Relaxed crystal structures

Ca2Fe3Sb(PO4)6 (R3), relaxed in r2SCAN+U:
{"group": "R3", "cell": {"a": 8.589, "c": 21.857}, "sites": [["Ca", "3a", 0, 0, -0.0007], ["Ca", "3a", 0, 0, 0.4941], ["Fe", "3a", 0, 0, 0.1422], ["Fe", "3a", 0, 0, 0.3468], ["Fe", "3a", 0, 0, 0.6404], ["Sb", "3a", 0, 0, 0.8478], ["P", "9b", 0.001, 0.2908, 0.2436], ["P", "9b", 0.0418, 0.6689, 0.4096], ["O", "9b", 0.0105, 0.2014, 0.1853], ["O", "9b", 0.0066, 0.8117, 0.6867], ["O", "9b", 0.0269, 0.1838, 0.9093], ["O", "9b", 0.0199, 0.8345, 0.4112], ["O", "9b", 0.15, 0.6889, 0.4701], ["O", "9b", 0.1466, 0.4598, 0.9686], ["O", "9b", 0.1603, 0.4825, 0.2442], ["O", "9b", 0.1701, 0.6957, 0.7455]]}

KFe2SbO6 (R-3), relaxed in r2SCAN+U:
{"group": "R-3", "cell": {"a": 5.265, "c": 19.285}, "sites": [["Sb", "3a", 0, 0, 0], ["K", "3b", 0, 0, 0.5], ["Fe", "6c", 0, 0, 0.3251], ["O", "18f", 0.3221, -0.0079, 0.0529]]}

KMn2FeO6 (P-31m), relaxed in r2SCAN+U:
{"group": "P-31m", "cell": {"a": 5.009, "c": 6.482}, "sites": [["Fe", "1a", 0, 0, 0], ["K", "1b", 0, 0, 0.5], ["Mn", "2c", "1/3", "2/3", 0], ["O", "6k", 0.3487, 0, 0.1538]]}

KMn2FeO6 (Cmcm), relaxed in r2SCAN+U:
{"group": "Cmcm", "cell": {"a": 8.68, "b": 5.031, "c": 12.863}, "sites": [["Fe", "4a", 0, 0, 0], ["Mn", "8e", 0.3328, 0, 0], ["K", "4c", 0, 0.6703, 0.25], ["O", "8f", 0, 0.3506, 0.0771], ["O", "16h", 0.1738, 0.8243, 0.0772]]}

KMn2FeO6 (C2/m), relaxed in r2SCAN+U:
{"group": "C2/m", "cell": {"a": 5.032, "b": 8.68, "c": 6.656, "beta": 104.99}, "sites": [["Fe", "2a", 0, 0, 0], ["Mn", "4g", 0, 0.3328, 0], ["K", "2d", 0, 0.5, 0.5], ["O", "4i", 0.7022, 0, 0.1542], ["O", "8j", 0.2285, 0.1738, 0.1544]]}

NaMn2FeO6 (C2/m), relaxed in r2SCAN+U:
{"group": "C2/m", "cell": {"a": 5.032, "b": 8.645, "c": 5.882, "beta": 106.46}, "sites": [["Fe", "2a", 0, 0, 0], ["Mn", "4g", 0, 0.3324, 0], ["Na", "2d", 0, 0.5, 0.5], ["O", "4i", 0.7051, 0, 0.1773], ["O", "8j", 0.2355, 0.1724, 0.1759]]}

CsMn2FeO6 (C2/m), relaxed in r2SCAN+U:
{"group": "C2/m", "cell": {"a": 5.04, "b": 8.716, "c": 7.366, "beta": 103.97}, "sites": [["Fe", "2a", 0, 0, 0], ["Mn", "4g", 0, 0.333, 0], ["Cs", "2d", 0, 0.5, 0.5], ["O", "4i", 0.6995, 0, 0.1383], ["O", "8j", 0.2239, 0.1745, 0.1388]]}

KMnFeO4 (P21/m), relaxed in r2SCAN+U:
{"group": "P2_1/m", "cell": {"a": 5.121, "b": 5.832, "c": 6.535, "beta": 104.89}, "sites": [["Fe", "2e", 0.995, 0.25, 0.9881], ["Mn", "2b", 0.5, 0, 0], ["K", "2e", 0.1961, 0.25, 0.4988], ["O", "2e", 0.3977, 0.25, 0.1557], ["O", "2e", 0.4029, 0.75, 0.1598], ["O", "4f", 0.8695, 0.0026, 0.1615]]}

K2Mn3Fe2O10 (C2/m), relaxed in r2SCAN+U:
{"group": "C2/m", "cell": {"a": 5.059, "b": 14.544, "c": 6.592, "beta": 104.09}, "sites": [["Mn", "2a", 0, 0, 0], ["Mn", "4g", 0, 0.2002, 0], ["Fe", "4g", 0, 0.4007, 0], ["K", "4h", 0, 0.1212, 0.5], ["O", "4i", 0.7353, 0, 0.1614], ["O", "8j", 0.7238, 0.2053, 0.1545], ["O", "8j", 0.6999, 0.3996, 0.1551]]}

K2Mn4FeAlO12 (C2/m), relaxed in r2SCAN+U:
{"group": "C2/m", "cell": {"a": 4.978, "b": 8.6, "c": 13.291, "beta": 104.59}, "sites": [["Fe", "2a", 0, 0, 0], ["Al", "2c", 0, 0, 0.5], ["Mn", "4g", 0, 0.3329, 0], ["Mn", "4h", 0, 0.3329, 0.5], ["K", "4i", 0.4967, 0, 0.2513], ["O", "4i", 0.7019, 0, 0.0781], ["O", "8j", 0.2281, 0.1741, 0.0783], ["O", "4i", 0.7151, 0, 0.5749], ["O", "8j", 0.2175, 0.1659, 0.5746]]}

KFePtO4 (P21/m), relaxed in r2SCAN+U:
{"group": "P2_1/m", "cell": {"a": 5.282, "b": 6.116, "c": 6.54, "beta": 105.51}, "sites": [["Fe", "2e", 0.996, 0.25, 0.9892], ["Pt", "2b", 0.5, 0, 0], ["K", "2e", 0.1895, 0.25, 0.5045], ["O", "2e", 0.3867, 0.25, 0.1588], ["O", "2e", 0.3928, 0.75, 0.1625], ["O", "4f", 0.8875, 0.0019, 0.1648]]}

KFePtO4 (P-1), relaxed in r2SCAN+U:
{"group": "P-1", "cell": {"a": 5.294, "b": 6.097, "c": 6.573, "alpha": 75.94, "beta": 81.49, "gamma": 89.73}, "sites": [["K", "2i", 0.196, 0.2422, 0.0065], ["Pt", "2i", 0.2503, 0.8726, 0.5016], ["Fe", "2i", 0.2522, 0.3878, 0.4891], ["O", "2i", 0.0523, 0.0846, 0.6594], ["O", "2i", 0.0546, 0.5817, 0.6673], ["O", "2i", 0.4495, 0.6709, 0.3374], ["O", "2i", 0.4469, 0.1635, 0.339]]}

KFePtO4 (Pnma), relaxed in r2SCAN+U:
{"group": "Pnma", "cell": {"a": 11.305, "b": 3.064, "c": 10.94}, "sites": [["K", "4c", 0.762, 0.25, 0.6571], ["Fe", "4c", 0.4519, 0.25, 0.0999], ["Pt", "4c", 0.4726, 0.25, 0.6201], ["O", "4c", 0.1303, 0.25, 0.1708], ["O", "4c", 0.0999, 0.25, 0.4893], ["O", "4c", 0.5448, 0.25, 0.7869], ["O", "4c", 0.4205, 0.25, 0.4407]]}

KFePtO4 (P2/c), relaxed in r2SCAN+U:
{"group": "P2/c", "cell": {"a": 6.475, "b": 6.083, "c": 5.316, "beta": 101.19}, "sites": [["Fe", "2e", 0, 0.1181, 0.25], ["Pt", "2e", 0, 0.6277, 0.25], ["K", "2f", 0.5, 0.7795, 0.25], ["O", "4g", 0.1639, 0.1243, 0.9569], ["O", "4g", 0.1575, 0.6222, 0.9552]]}
